Relaxed surfaces of CaNi2Ge2 (I4/mmm)

Miller indices refer to the conventional cell with roughly a = 4.0 Å, c = 9.8 Å. A slab's termination, or an adsorbate's site, needn't be the most stable one. Unless it was free, the lattice is the bulk crystal's, which may come from another functional.

A (001) slab (3 Ca, 6 Ge and 6 Ni atoms), relaxed in PBEsol with the first 5 atoms held:
15
Lattice="4.0237 0 0 0 4.0237 0 0 0 28.6135" pbc="T T F"
Ge 2.012 2.012 12.474
Ni 2.012 0 13.657
Ni 0 2.012 13.657
Ge 0 0 14.84
Ca 2.012 2.012 16.139
Ge 0 0 7.617
Ni 2.012 0 8.726
Ni 0 2.012 8.726
Ge 2.012 2.012 9.876
Ca 0 0 11.213
Ge 0 0 17.424
Ni 2.012 0 18.612
Ni 0 2.012 18.612
Ge 2.012 2.012 19.876
Ca 0 0 20.824

A (001) slab (6 Ca, 12 Ge and 12 Ni atoms), relaxed in PBEsol:
30
Lattice="4.0237 0 0 0 8.0474 0 0 0 29.9123" pbc="T T F"
Ca 0 8.045 7.873
Ge 2.012 2.051 8.814
Ge 2.012 5.995 8.814
Ni 2.012 -0.001 10.015
Ni 0 2.042 10.009
Ni 2.012 4.023 10.029
Ni 0 6.004 10.011
Ge 0 4.023 11.199
Ge 0 8.046 11.161
Ca 2.012 2.009 12.497
Ca 2.012 6.037 12.494
Ge 0 4.022 13.781
Ge 0 8.045 13.769
Ni 0 2.004 14.955
Ni 2.012 4.032 14.958
Ni 0 6.039 14.959
Ni 2.012 8.044 14.953
Ge 2.012 2.014 16.131
Ge 2.012 6.038 16.143
Ca 0 4.026 17.416
Ca 0 8.046 17.418
Ge 2.012 2.013 18.714
Ge 2.012 6.037 18.751
Ni 2.012 0.031 19.901
Ni 0 2.013 19.883
Ni 2.012 3.994 19.903
Ni 0 6.036 19.897
Ge 0 0.041 21.099
Ge 0 3.985 21.099
Ca 2.012 6.038 22.039

A (103) slab (6 Ca, 12 Ge and 12 Ni atoms), relaxed in PBEsol:
30
Lattice="4.0237 0 0 -2.0118 7.8147 0 0 0 29.0777" pbc="T T F"
Ni 2.012 1.505 7.916
Ge 0 7.052 7.911
Ca 2.012 4.769 8.215
Ge 0 2.445 8.297
Ni 0 0.089 8.754
Ni 0 6.27 10.106
Ge 0 3.954 10.426
Ca 2.012 1.621 10.727
Ge 2.012 7.06 10.95
Ni 2.012 4.753 11.332
Ni 0 3.186 12.635
Ge 0 0.878 12.987
Ca 0 6.311 13.271
Ge 2.012 3.933 13.525
Ni 2.012 1.63 13.907
Ni 0 0.061 15.17
Ge 2.012 5.573 15.552
Ca 0 3.195 15.807
Ge 2.012 0.813 16.09
Ni 0 6.319 16.443
Ni 2.012 4.752 17.745
Ge 2.012 2.446 18.128
Ca 0 0.07 18.351
Ge 0 5.552 18.652
Ni 0 3.236 18.972
Ni 2.012 1.602 20.324
Ge 0 7.06 20.78
Ca 2.012 4.737 20.863
Ni 0 0.186 21.162
Ge 0 2.453 21.167

A (105) slab (12 Ca, 24 Ge and 24 Ni atoms), relaxed in PBEsol:
60
Lattice="4.0237 0 0 0 22.4348 0 0 0 25.7038" pbc="T T F"
Ca 0 0.169 7.722
Ge 2.012 2.364 7.929
Ge 0 13.448 7.952
Ni 2.012 4.611 8.328
Ni 0 15.665 8.339
Ni 0 3.093 8.815
Ge 0 5.459 8.899
Ni 2.012 14.123 8.924
Ge 2.012 16.516 8.874
Ca 0 18.773 9.312
Ge 2.012 21.039 9.31
Ca 2.012 7.71 9.397
Ge 0 9.997 9.675
Ni 2.012 0.894 9.796
Ni 0 12.298 9.907
Ni 0 21.659 10.501
Ge 0 1.594 10.681
Ni 2.012 10.568 10.701
Ge 2.012 12.873 10.897
Ca 2.012 4.005 11.043
Ca 0 15.237 11.151
Ge 0 6.362 11.337
Ge 2.012 17.579 11.305
Ni 2.012 19.933 11.393
Ni 0 8.672 11.617
Ni 2.012 6.906 12.407
Ni 0 18.071 12.393
Ge 0 20.404 12.472
Ge 2.012 9.24 12.624
Ca 2.012 0.365 12.75
Ca 0 11.638 12.954
Ge 0 2.763 13.079
Ge 2.012 14.033 13.232
Ni 0 5.097 13.297
Ni 2.012 16.367 13.311
Ni 2.012 3.331 14.087
Ni 0 14.505 14.311
Ge 2.012 5.641 14.367
Ge 0 16.858 14.399
Ca 2.012 19.2 14.553
Ca 0 7.998 14.661
Ge 0 21.565 14.807
Ni 0 1.435 15.003
Ge 2.012 10.409 15.022
Ni 2.012 12.779 15.203
Ni 2.012 22.14 15.796
Ni 0 11.109 15.907
Ge 2.012 2.006 16.029
Ca 0 4.293 16.306
Ge 0 13.399 16.394
Ca 2.012 15.664 16.392
Ge 2.012 6.544 16.805
Ge 0 17.922 16.83
Ni 0 20.315 16.78
Ni 2.012 8.91 16.889
Ni 0 7.392 17.375
Ni 2.012 18.772 17.365
Ge 0 9.639 17.775
Ge 2.012 20.99 17.751
Ca 2.012 11.833 17.982

A (102) slab (14 Ca, 28 Ge and 28 Ni atoms), relaxed in PBEsol:
70
Lattice="8.0474 0 0 0 12.7801 0 0 0 25.9604" pbc="T T F"
Ca 2.016 5.291 7.799
Ni 6.034 1.9 7.904
Ni 2.013 1.993 7.887
Ge 4.055 2.947 8.13
Ge 8.016 2.942 8.128
Ge 2.012 12.535 8.34
Ge 6.035 12.468 8.355
Ni 0 0.71 9.022
Ni 4.023 0.711 9.023
Ca 0.004 10.298 9.129
Ca 4.019 10.3 9.133
Ni 0.002 7.019 9.448
Ni 4.021 7.018 9.456
Ge 2.011 8.032 9.614
Ge 6.035 8.032 9.667
Ge 4.07 4.786 9.927
Ge 7.998 4.786 9.912
Ca 2.012 2.599 10.648
Ca 6.035 2.588 10.637
Ni 2.008 5.817 10.607
Ni 6.037 5.856 10.629
Ni 2.015 12.164 10.645
Ni 6.033 12.159 10.662
Ge 0.001 0.314 11.333
Ge 4.023 0.318 11.337
Ge 2.014 9.962 11.448
Ge 6.034 9.965 11.465
Ni 4.025 4.513 12.232
Ni 8.046 4.523 12.213
Ca 0.005 7.732 12.21
Ca 4.018 7.729 12.211
Ni 0.006 10.919 12.17
Ni 4.019 10.919 12.181
Ge 2.01 5.447 12.927
Ge 6.038 5.439 12.939
Ge 4.026 2.322 13.033
Ge 8.045 2.329 13.021
Ca 2.017 0.039 13.75
Ni 6.037 3.245 13.747
Ni 2.01 3.255 13.728
Ca 6.03 0.037 13.75
Ni 2.017 9.63 13.78
Ni 6.03 9.63 13.79
Ge 0.001 10.584 14.495
Ge 4.022 10.586 14.512
Ge 2.012 7.451 14.623
Ge 6.034 7.455 14.628
Ni 8.046 1.912 15.331
Ca 0.001 5.18 15.323
Ca 4.023 5.17 15.313
Ni 0.002 8.389 15.298
Ni 4.021 8.385 15.315
Ni 4.028 1.951 15.354
Ge 1.966 2.983 16.033
Ge 6.085 2.983 16.049
Ge 0 12.517 16.293
Ge 4.024 12.516 16.346
Ni 2.015 0.751 16.505
Ni 6.033 0.75 16.512
Ca 2.017 10.249 16.828
Ca 6.031 10.251 16.831
Ni 2.013 7.058 16.937
Ni 6.035 7.059 16.938
Ge 4.023 8.013 17.621
Ge 0.001 8.081 17.606
Ge 1.981 4.822 17.831
Ge 6.066 4.826 17.832
Ni 4.022 5.776 18.074
Ni 0.002 5.868 18.056
Ca 4.02 2.477 18.161
